Relaxed structures from a DFT study of Sn on Ga's site at the threading screw (c-type) dislocation in GaN (P63mc)

They can include metastable forms and reference structures, such as a clean host or a free molecule. Learned potentials proposed many of the starting structures, and made any amorphous part.

The host after the guest has left (336 Ga and 336 N atoms), relaxed in r2SCAN:
672
Lattice="17.5781 -19.2567 2.5678 20.6375 19.2567 -2.5087 0 0 10.3674" pbc="T T T"
N 15.38 13.303 -1.413
N 16.965 10.535 -1.349
N 23.311 10.563 -1.303
N 24.895 13.33 -1.292
N 20.138 10.552 -1.248
N 18.545 13.315 -1.203
N 21.721 13.324 -1.166
N 20.114 16.085 -0.958
N 23.292 16.093 -0.994
Ga 13.749 8.699 -0.925
Ga 26.512 8.739 -0.877
Ga 15.345 11.455 -0.815
Ga 15.343 5.949 -0.662
Ga 24.913 5.991 -0.663
Ga 16.94 8.703 -0.69
Ga 23.325 8.729 -0.663
Ga 24.922 11.479 -0.73
Ga 20.133 8.717 -0.599
Ga 18.534 11.46 -0.628
Ga 21.729 11.47 -0.6
Ga 16.931 14.214 -0.594
Ga 18.539 5.963 -0.509
Ga 21.729 5.978 -0.506
Ga 20.126 14.213 -0.47
Ga 23.32 14.222 -0.512
N 4.251 3.239 -0.251
Ga 16.951 3.212 -0.326
Ga 20.14 3.225 -0.273
Ga 23.315 3.244 -0.332
Ga 18.512 16.959 -0.257
Ga 21.703 16.964 -0.231
Ga 12.197 0.46 0.02
Ga 15.384 0.466 -0.007
Ga 18.567 0.469 0.007
Ga 21.737 0.482 0.019
Ga 24.881 0.513 -0.001
Ga 31.307 2.056 0.006
N 32.879 3.201 0.039
N 7.496 3.228 0.057
N 9.263 0.386 0.234
Ga 2.637 2.285 0.232
Ga 23.382 -2.265 0.383
Ga 34.488 2.246 0.394
Ga 5.829 2.284 0.352
N 28.247 -3.169 0.465
Ga 13.825 -2.284 0.483
N 9.052 5.949 0.498
N 31.232 5.95 0.5
Ga 26.561 -2.236 0.607
N 10.619 8.702 0.688
N 29.657 8.723 0.749
Ga 24.979 -5.018 0.778
N 8.947 -3.147 0.778
N 29.718 3.106 0.758
N 10.739 3.213 0.805
N 7.43 -5.925 0.922
Ga 12.244 -5.024 0.911
Ga 10.634 -2.245 0.939
Ga 9.051 2.383 0.871
Ga 7.394 5.03 0.87
Ga 32.871 4.998 0.863
N 12.221 5.943 0.967
N 28.089 5.935 0.955
N 13.792 8.696 1.031
Ga 10.65 -7.77 1.148
Ga 26.567 -7.785 1.072
N 31.381 -3.158 1.106
Ga 8.985 7.777 1.145
N 26.49 8.722 1.077
N 15.39 11.439 1.139
Ga 28.15 -5.002 1.171
N 24.901 11.492 1.225
N 5.813 -3.165 1.315
N 15.371 5.919 1.295
N 24.909 5.951 1.292
N 16.963 8.686 1.264
N 23.315 8.718 1.291
N 18.555 11.458 1.325
Ga 29.739 -7.788 1.432
Ga 9.063 -4.985 1.366
N 13.8 3.136 1.437
N 26.524 3.166 1.369
Ga 10.582 5.023 1.387
Ga 29.746 4.969 1.359
N 18.551 5.932 1.446
N 21.731 5.945 1.448
N 20.139 8.704 1.354
N 21.726 11.477 1.353
N 16.983 14.211 1.359
N 23.311 14.25 1.442
Ga 7.476 -7.769 1.504
N 34.513 -3.161 1.491
Ga 29.734 -2.207 1.496
Ga 12.163 7.785 1.53
N 20.141 14.233 1.483
N 16.972 3.165 1.631
N 23.339 3.182 1.625
Ga 28.12 7.788 1.56
Ga 13.755 10.535 1.634
Ga 31.328 -5.029 1.656
N 7.162 -0.373 1.663
N 28.236 0.367 1.712
N 20.155 3.178 1.683
Ga 26.524 10.561 1.721
N 18.555 16.988 1.696
N 21.717 16.999 1.723
Ga 5.876 -5.031 1.785
N 4.163 -0.392 1.804
N 32.847 -0.331 1.821
Ga 26.538 5.05 1.838
Ga 15.346 7.781 1.833
Ga 15.369 13.255 1.819
Ga 7.397 -2.254 1.889
N 1.02 -0.41 1.85
N 36.056 -0.406 1.911
N 15.413 0.393 1.949
Ga 28.183 2.296 1.879
Ga 13.751 5.026 1.865
Ga 24.931 7.807 1.857
Ga 16.95 10.526 1.881
Ga 23.334 10.557 1.927
Ga 24.93 13.315 1.936
N 29.541 -0.263 2.013
N 12.25 0.288 1.976
N 18.588 0.417 1.963
N 21.775 0.425 1.976
N 24.977 0.414 1.963
Ga 18.543 7.79 1.994
Ga 21.738 7.803 2.003
Ga 20.141 10.543 1.982
Ga 18.547 13.279 2.026
Ga 32.891 -2.27 2.116
Ga 12.23 2.217 2.053
Ga 16.949 5.041 2.096
Ga 23.339 5.058 2.094
Ga 21.735 13.299 2.063
Ga 4.248 -2.281 2.186
N 2.619 2.349 2.188
Ga 20.145 5.05 2.165
Ga 23.324 16.054 2.233
N 15.415 -16.036 2.315
N 18.617 -16.025 2.252
N 17.016 -2.338 2.28
N 20.208 -2.326 2.263
N 23.411 -2.322 2.342
Ga 8.805 0.342 2.308
Ga 15.38 2.287 2.317
Ga 24.953 2.314 2.296
N 5.805 2.378 2.301
Ga 20.132 16.038 2.269
N 13.836 -2.363 2.435
Ga 18.564 2.299 2.399
Ga 21.754 2.309 2.402
N 34.426 2.351 2.359
N 17.001 -13.293 2.509
N 20.212 -13.286 2.511
N 18.613 -5.072 2.486
N 21.811 -5.064 2.532
N 18.607 -10.551 2.609
N 17.01 -7.815 2.633
N 20.212 -7.808 2.617
N 15.418 -5.082 2.587
N 26.642 -2.343 2.587
Ga 2.599 0.46 2.587
Ga 5.716 0.472 2.583
Ga 31.29 0.651 2.554
N 13.789 -13.299 2.666
N 23.425 -13.291 2.689
N 15.402 -10.556 2.691
N 21.815 -10.548 2.683
N 25.007 -5.053 2.733
Ga 17.005 -0.454 2.701
Ga 20.183 -0.446 2.705
Ga 23.371 -0.432 2.734
Ga 34.46 0.447 2.674
Ga 37.65 0.45 2.663
Ga 17.027 -16.98 2.804
N 13.811 -7.819 2.801
N 23.412 -7.802 2.752
Ga 13.845 -0.461 2.753
Ga 26.574 -0.431 2.754
N 8.965 2.269 2.826
N 7.422 5.059 2.824
N 32.839 5.113 2.818
N 25.015 -10.553 2.912
N 12.198 -10.544 2.922
N 12.232 -5.093 2.864
N 10.679 -2.424 2.899
N 26.6 -7.803 3.028
Ga 18.615 -3.202 2.979
Ga 21.802 -3.191 3.014
Ga 4.202 3.211 2.975
Ga 15.418 -14.234 3.134
Ga 18.608 -14.224 3.062
Ga 21.793 -14.222 3.146
N 10.609 -7.775 3.106
N 28.195 -5.074 3.129
Ga 15.443 -3.212 3.068
Ga 10.716 -0.537 3.107
N 9.032 7.766 3.103
Ga 17.015 -11.475 3.242
Ga 20.201 -11.468 3.241
Ga 17.027 -5.963 3.206
Ga 20.208 -5.953 3.182
Ga 24.998 -3.169 3.184
N 31.116 2.477 3.165
Ga 32.869 3.253 3.224
Ga 15.43 -8.723 3.347
Ga 18.613 -8.715 3.258
Ga 21.796 -8.709 3.321
Ga 23.389 -5.944 3.307
N 9.011 -4.994 3.327
Ga 7.378 3.178 3.269
N 10.627 4.97 3.349
N 29.594 5.097 3.316
Ga 13.826 -11.477 3.397
Ga 23.384 -11.47 3.4
N 29.785 -7.801 3.389
Ga 13.853 -5.977 3.387
Ga 12.302 -3.243 3.366
N 29.91 -2.506 3.43
Ga 24.973 -8.715 3.533
N 7.434 -7.758 3.461
N 12.204 7.752 3.488
N 28.056 7.818 3.516
Ga 12.238 -8.71 3.578
Ga 26.553 -5.957 3.596
N 31.415 -5.09 3.606
N 13.791 10.529 3.59
Ga 10.65 -11.478 3.698
Ga 10.655 -5.937 3.731
N 5.846 -4.983 3.743
Ga 28.179 -3.246 3.687
Ga 8.979 5.925 3.723
Ga 31.277 5.96 3.729
N 26.484 10.571 3.677
N 7.43 -2.174 3.848
N 27.933 2.271 3.843
N 13.796 4.985 3.822
N 26.453 5.049 3.793
N 15.376 7.763 3.789
N 24.892 7.805 3.811
N 16.965 10.535 3.835
N 15.379 13.303 3.771
Ga 9.063 -8.7 3.91
Ga 28.149 -8.715 3.859
N 18.552 7.779 3.947
Ga 10.573 8.699 3.916
N 20.138 10.552 3.936
N 23.311 10.563 3.881
N 24.894 13.33 3.892
Ga 29.748 -5.97 4.014
Ga 9.08 -3.168 3.982
N 12.242 2.176 3.998
Ga 10.565 3.137 3.998
Ga 29.515 3.326 3.995
N 23.301 5.039 4.047
N 21.723 7.795 3.956
Ga 29.699 8.726 3.977
N 18.545 13.315 3.981
N 21.721 13.324 4.017
Ga 7.478 -5.933 4.149
N 33.009 -2.307 4.052
N 4.256 -2.235 4.141
Ga 29.711 -0.725 4.053
N 16.966 5.011 4.05
N 20.138 5.027 4.119
N 24.86 2.281 4.248
Ga 12.154 5.931 4.194
Ga 28.081 6.009 4.19
N 20.114 16.085 4.225
N 23.292 16.093 4.189
N 15.382 2.246 4.271
Ga 13.749 8.699 4.258
Ga 26.512 8.739 4.306
Ga 31.387 -3.305 4.356
N 18.557 2.264 4.353
N 21.723 2.274 4.356
Ga 15.345 11.455 4.369
Ga 5.897 -3.178 4.54
N 31.349 0.21 4.513
N 2.647 0.499 4.54
N 5.849 0.533 4.516
Ga 15.343 5.949 4.522
Ga 24.913 5.991 4.521
Ga 16.94 8.703 4.494
Ga 23.325 8.729 4.521
Ga 24.922 11.479 4.454
N 34.506 0.47 4.626
N 37.678 0.487 4.617
Ga 26.475 3.259 4.6
Ga 20.133 8.717 4.584
Ga 18.534 11.46 4.555
Ga 21.729 11.47 4.583
Ga 16.931 14.214 4.59
Ga 34.538 -3.253 4.717
N 13.777 -0.51 4.709
N 16.977 -0.492 4.656
N 20.158 -0.483 4.659
N 23.315 -0.479 4.687
N 26.405 -0.477 4.712
Ga 13.742 3.199 4.659
Ga 18.539 5.963 4.675
Ga 21.729 5.978 4.677
Ga 20.126 14.213 4.714
Ga 23.32 14.222 4.671
N 17.002 -16.919 4.762
N 18.6 -3.228 4.934
Ga 7.506 -0.405 4.901
Ga 28.018 0.514 4.922
N 4.251 3.239 4.932
Ga 16.951 3.212 4.857
Ga 20.139 3.225 4.911
Ga 23.315 3.244 4.852
Ga 18.512 16.959 4.926
N 18.603 -14.177 5.017
N 15.393 -3.234 5.025
N 21.805 -3.223 4.971
Ga 32.943 -0.578 5.035
Ga 4.259 -0.452 5.038
Ga 21.703 16.964 4.953
N 15.401 -14.183 5.09
N 21.801 -14.168 5.1
N 20.212 -5.965 5.136
N 25.017 -3.217 5.145
Ga 1.06 -0.465 5.078
Ga 36.094 -0.482 5.134
N 10.465 -0.407 5.087
N 17.006 -11.445 5.196
N 20.208 -11.44 5.194
N 18.61 -8.705 5.212
N 17.006 -5.968 5.16
Ga 12.197 0.46 5.204
Ga 15.384 0.466 5.177
Ga 18.567 0.47 5.191
Ga 21.737 0.482 5.203
Ga 24.88 0.513 5.183
Ga 31.307 2.055 5.189
N 7.496 3.228 5.241
N 32.879 3.201 5.222
N 15.406 -8.705 5.301
N 21.815 -8.706 5.276
N 13.797 -5.964 5.344
N 23.42 -5.964 5.264
N 12.167 -3.207 5.33
N 23.411 -11.45 5.354
N 13.806 -11.438 5.352
N 9.263 0.386 5.418
Ga 2.637 2.285 5.415
Ga 15.412 -16.063 5.543
Ga 18.6 -16.053 5.481
N 12.199 -8.702 5.535
N 25.016 -8.718 5.489
Ga 17.007 -2.285 5.509
Ga 20.195 -2.28 5.491
Ga 5.829 2.284 5.536
N 26.619 -5.958 5.556
N 28.247 -3.169 5.649
Ga 23.381 -2.265 5.567
Ga 34.488 2.246 5.578
Ga 17.011 -13.306 5.737
Ga 20.194 -13.298 5.74
N 10.604 -11.455 5.655
N 10.591 -5.935 5.69
Ga 18.611 -5.036 5.716
Ga 13.825 -2.284 5.667
N 9.052 5.949 5.682
N 31.232 5.95 5.684
Ga 18.607 -10.547 5.839
N 28.199 -8.727 5.817
Ga 20.204 -7.789 5.847
Ga 15.426 -5.039 5.817
Ga 21.798 -5.03 5.761
Ga 26.561 -2.236 5.791
Ga 13.835 -13.293 5.893
Ga 23.377 -13.303 5.916
Ga 15.425 -10.546 5.921
Ga 21.793 -10.544 5.912
N 9.019 -8.696 5.866
Ga 17.019 -7.792 5.864
N 29.718 3.106 5.942
N 10.619 8.702 5.872
N 29.657 8.723 5.933
Ga 13.833 -7.792 6.031
Ga 23.39 -7.787 5.981
N 29.793 -5.951 5.971
Ga 24.979 -5.018 5.961
N 8.947 -3.147 5.961
N 10.739 3.213 5.989
Ga 32.871 4.998 6.046
Ga 24.978 -10.555 6.14
Ga 12.238 -10.543 6.149
N 7.429 -5.925 6.106
Ga 12.244 -5.024 6.095
Ga 10.634 -2.245 6.123
Ga 9.051 2.383 6.054
Ga 7.394 5.03 6.054
N 28.089 5.935 6.139
N 12.221 5.943 6.151
N 13.792 8.696 6.214
Ga 10.65 -7.77 6.332
Ga 26.567 -7.785 6.256
N 31.38 -3.158 6.29
Ga 8.985 7.777 6.328
N 26.49 8.722 6.261
N 15.39 11.439 6.322
Ga 28.15 -5.002 6.355
N 16.963 8.686 6.448
N 24.901 11.492 6.409
Ga 9.063 -4.985 6.549
N 5.813 -3.165 6.499
Ga 29.746 4.969 6.543
N 15.371 5.919 6.479
N 24.909 5.951 6.476
N 20.139 8.704 6.538
N 23.315 8.718 6.475
N 18.555 11.458 6.508
N 21.726 11.477 6.537
N 16.983 14.211 6.542
Ga 29.739 -7.788 6.616
N 13.8 3.136 6.62
N 26.524 3.166 6.553
Ga 10.582 5.023 6.571
N 18.551 5.932 6.63
N 21.731 5.945 6.632
N 23.311 14.25 6.626
Ga 7.476 -7.769 6.687
N 34.513 -3.161 6.674
Ga 29.734 -2.207 6.68
Ga 12.163 7.785 6.713
Ga 28.12 7.788 6.744
N 20.141 14.233 6.667
Ga 31.327 -5.029 6.84
N 7.162 -0.373 6.846
N 16.972 3.165 6.815
N 23.34 3.182 6.809
Ga 13.755 10.535 6.818
N 28.236 0.367 6.896
N 20.155 3.178 6.867
Ga 26.524 10.561 6.905
N 18.555 16.988 6.879
N 21.717 16.999 6.907
Ga 5.876 -5.032 6.969
N 1.02 -0.41 7.034
N 4.163 -0.392 6.988
N 32.847 -0.331 7.005
Ga 13.751 5.026 7.048
Ga 26.538 5.05 7.022
Ga 15.346 7.781 7.017
Ga 24.931 7.807 7.041
Ga 15.369 13.255 7.002
Ga 7.397 -2.254 7.073
N 36.056 -0.406 7.095
N 15.413 0.393 7.133
N 18.588 0.417 7.147
N 24.977 0.414 7.146
Ga 28.183 2.296 7.062
Ga 16.95 10.526 7.065
Ga 23.334 10.557 7.111
Ga 24.93 13.315 7.12
N 29.541 -0.262 7.197
N 12.25 0.288 7.16
N 21.775 0.425 7.16
Ga 12.23 2.217 7.237
Ga 18.543 7.79 7.178
Ga 21.738 7.803 7.187
Ga 20.141 10.543 7.166
Ga 18.547 13.279 7.21
Ga 21.735 13.299 7.246
Ga 32.891 -2.27 7.3
Ga 16.949 5.041 7.28
Ga 20.145 5.05 7.349
Ga 23.34 5.058 7.277
N 18.617 -16.025 7.436
Ga 4.248 -2.281 7.37
N 20.208 -2.326 7.447
N 2.619 2.349 7.372
Ga 23.324 16.054 7.416
N 15.415 -16.036 7.498
N 17.016 -2.338 7.464
N 23.411 -2.322 7.526
Ga 8.805 0.342 7.492
Ga 15.38 2.287 7.501
Ga 24.953 2.314 7.479
N 5.805 2.378 7.485
N 34.426 2.351 7.543
Ga 20.132 16.038 7.453
N 13.836 -2.363 7.619
Ga 18.564 2.299 7.583
Ga 21.754 2.309 7.586
N 17.001 -13.293 7.692
N 20.212 -13.286 7.695
N 18.613 -5.072 7.67
N 21.811 -5.064 7.716
Ga 31.29 0.652 7.738
N 13.789 -13.299 7.85
N 18.607 -10.551 7.792
N 17.01 -7.815 7.817
N 20.212 -7.808 7.8
N 15.418 -5.082 7.77
N 26.642 -2.343 7.77
Ga 2.599 0.46 7.771
Ga 5.716 0.472 7.767
Ga 37.65 0.45 7.847
N 23.425 -13.291 7.873
N 15.402 -10.556 7.875
N 21.815 -10.548 7.867
N 23.412 -7.802 7.936
N 25.007 -5.052 7.917
Ga 13.845 -0.461 7.937
Ga 17.005 -0.454 7.885
Ga 20.183 -0.446 7.889
Ga 23.371 -0.432 7.918
Ga 26.574 -0.431 7.937
Ga 34.46 0.447 7.858
Ga 17.027 -16.98 7.988
N 13.811 -7.819 7.985
N 12.232 -5.093 8.047
N 8.965 2.269 8.01
N 7.422 5.059 8.008
N 32.84 5.113 8.002
N 25.015 -10.553 8.096
N 12.198 -10.544 8.106
N 10.679 -2.424 8.083
Ga 18.608 -14.224 8.246
N 26.6 -7.803 8.212
Ga 18.615 -3.202 8.163
Ga 21.802 -3.191 8.198
Ga 4.202 3.211 8.159
Ga 15.418 -14.234 8.318
Ga 21.793 -14.222 8.33
N 10.609 -7.775 8.289
N 28.195 -5.074 8.313
Ga 15.443 -3.212 8.252
Ga 10.716 -0.537 8.291
N 31.115 2.478 8.348
N 9.032 7.766 8.286
Ga 17.015 -11.475 8.426
Ga 20.201 -11.468 8.424
Ga 18.613 -8.715 8.442
Ga 17.027 -5.963 8.39
Ga 20.208 -5.953 8.366
Ga 24.998 -3.169 8.367
Ga 32.87 3.253 8.408
Ga 15.43 -8.723 8.531
Ga 21.796 -8.709 8.505
Ga 23.389 -5.944 8.491
N 9.011 -4.994 8.51
Ga 12.302 -3.243 8.55
Ga 7.378 3.178 8.453
N 10.627 4.97 8.533
N 29.594 5.097 8.499
Ga 13.826 -11.477 8.581
Ga 23.384 -11.47 8.584
N 7.434 -7.758 8.645
N 29.785 -7.801 8.573
Ga 13.853 -5.977 8.571
N 29.91 -2.506 8.614
Ga 24.973 -8.714 8.716
N 12.204 7.752 8.672
N 28.056 7.818 8.7
Ga 12.238 -8.71 8.762
Ga 26.553 -5.957 8.78
N 31.415 -5.09 8.789
N 13.791 10.529 8.774
Ga 10.65 -11.478 8.881
Ga 10.655 -5.937 8.915
N 5.846 -4.983 8.927
Ga 28.179 -3.246 8.871
Ga 8.979 5.925 8.906
Ga 31.277 5.96 8.913
N 26.484 10.571 8.86
Ga 28.149 -8.715 9.043
N 7.43 -2.174 9.031
N 27.933 2.272 9.026
N 13.796 4.985 9.006
N 26.453 5.049 8.977
N 15.376 7.763 8.972
N 24.892 7.805 8.995
Ga 9.063 -8.7 9.094
N 18.552 7.779 9.131
N 21.723 7.795 9.14
Ga 10.573 8.699 9.099
Ga 29.748 -5.97 9.197
Ga 9.08 -3.168 9.166
N 33.009 -2.307 9.236
Ga 29.711 -0.725 9.236
N 12.242 2.176 9.181
Ga 10.565 3.137 9.181
Ga 29.515 3.326 9.179
N 16.966 5.011 9.234
N 23.301 5.039 9.231
Ga 29.699 8.726 9.16
Ga 7.478 -5.933 9.333
N 4.256 -2.235 9.325
N 20.138 5.027 9.302
N 24.86 2.281 9.432
Ga 12.154 5.931 9.378
Ga 28.081 6.009 9.373
Ga 31.387 -3.305 9.54
N 15.382 2.246 9.455
N 18.557 2.264 9.537
N 21.723 2.274 9.539
Ga 5.897 -3.178 9.723
N 31.349 0.211 9.696
N 2.647 0.499 9.724
N 5.849 0.533 9.699
N 16.977 -0.492 9.839
N 20.158 -0.483 9.843
N 34.506 0.47 9.81
N 37.678 0.487 9.801
Ga 13.742 3.199 9.842
Ga 26.475 3.259 9.783
N 17.002 -16.919 9.946
Ga 34.538 -3.252 9.901
N 13.777 -0.51 9.893
N 23.315 -0.479 9.871
N 26.405 -0.477 9.895
N 18.6 -3.228 10.118
Ga 7.506 -0.405 10.085
Ga 28.018 0.514 10.105
N 18.603 -14.177 10.201
N 15.393 -3.234 10.209
N 21.805 -3.223 10.155
Ga 32.943 -0.577 10.219
Ga 4.259 -0.452 10.222
N 15.402 -14.183 10.274
N 21.801 -14.168 10.284
N 17.006 -5.968 10.344
N 20.213 -5.965 10.32
N 25.017 -3.217 10.328
Ga 1.06 -0.465 10.262
Ga 36.094 -0.482 10.318
N 10.464 -0.407 10.271
N 17.006 -11.445 10.38
N 20.208 -11.44 10.378
N 18.61 -8.705 10.395
N 23.42 -5.964 10.448
N 23.411 -11.45 10.538
N 13.806 -11.438 10.536
N 15.406 -8.705 10.485
N 21.815 -8.706 10.459
N 13.797 -5.964 10.528
N 12.167 -3.207 10.513
Ga 15.412 -16.063 10.727
Ga 18.6 -16.053 10.664
N 12.199 -8.702 10.719
N 25.016 -8.718 10.673
N 26.619 -5.958 10.739
Ga 17.007 -2.285 10.692
Ga 20.195 -2.28 10.674
N 10.604 -11.455 10.839
Ga 17.011 -13.306 10.921
Ga 20.194 -13.298 10.924
N 10.591 -5.935 10.874
Ga 18.611 -5.036 10.899
Ga 21.798 -5.03 10.945
Ga 18.607 -10.547 11.022
N 9.019 -8.696 11.05
N 28.199 -8.727 11.001
Ga 17.019 -7.792 11.047
Ga 20.204 -7.789 11.03
Ga 15.426 -5.039 11.001
Ga 13.835 -13.293 11.077
Ga 23.377 -13.303 11.099
Ga 15.426 -10.546 11.104
Ga 21.793 -10.544 11.096
Ga 13.833 -7.792 11.215
Ga 23.39 -7.787 11.164
N 29.793 -5.951 11.155
Ga 24.978 -10.555 11.324
Ga 12.238 -10.543 11.332
